Relaxed structures: YFeB

Films of YFeB with (100) faces were cut to different thicknesses. Each has the bulk's composition, and bare surfaces. Indices refer to the conventional cell of the ordered crystal (P4/nmm). The in-plane lattice was held at the bulk's, and all atoms relaxed.

The (100) surface of YFeB (P4/nmm), 3.5 Å film, spin-polarized, relaxed in PBEsol:
6
Lattice="3.5138 0 0 0 7.5575 0 0 0 14.7567" pbc="T T F"
Fe 0 0.035 6.44
B 1.757 6.765 6.542
Y 1.757 2.099 6.705
Y 0 5.458 8.052
B 0 0.793 8.215
Fe 1.757 7.522 8.316

The (100) surface of YFeB (P4/nmm), 5.3 Å film, spin-polarized, relaxed in PBEsol:
9
Lattice="3.5138 0 0 0 7.5575 0 0 0 16.5134" pbc="T T F"
Fe 0 0.009 6.473
Y 1.757 2.084 6.503
B 1.757 6.69 6.621
Fe 1.757 0.098 8.257
B 0 0.994 8.257
Y 0 5.315 8.257
B 1.757 6.69 9.892
Fe 0 0.009 10.04
Y 1.757 2.084 10.011

The (100) surface of YFeB (P4/nmm), 7.0 Å film, spin-polarized, relaxed in PBEsol:
12
Lattice="3.5138 0 0 0 7.5575 0 0 0 18.2701" pbc="T T F"
Fe 0 0.01 6.52
Y 1.757 2.062 6.511
B 1.757 6.717 6.657
Y 0 5.235 8.211
Fe 1.757 0.061 8.349
B 0 1.053 8.252
Fe 0 7.496 9.921
B 1.757 6.504 10.018
Y 1.757 2.322 10.059
B 0 0.841 11.613
Fe 1.757 7.547 11.75
Y 0 5.496 11.76

The (100) surface of YFeB (P4/nmm), 8.8 Å film, spin-polarized, relaxed in PBEsol:
15
Lattice="3.5138 0 0 0 7.5575 0 0 0 20.0269" pbc="T T F"
Fe 0 0.024 6.508
Y 1.757 2.055 6.522
B 1.757 6.741 6.639
Y 0 5.285 8.212
Fe 1.757 0.033 8.344
B 0 0.987 8.272
Y 1.757 2.351 10.013
B 1.757 6.512 10.013
Fe 0 7.528 10.013
Fe 1.757 0.033 11.683
B 0 0.987 11.755
Y 0 5.285 11.815
B 1.757 6.741 13.388
Fe 0 0.024 13.519
Y 1.757 2.055 13.505
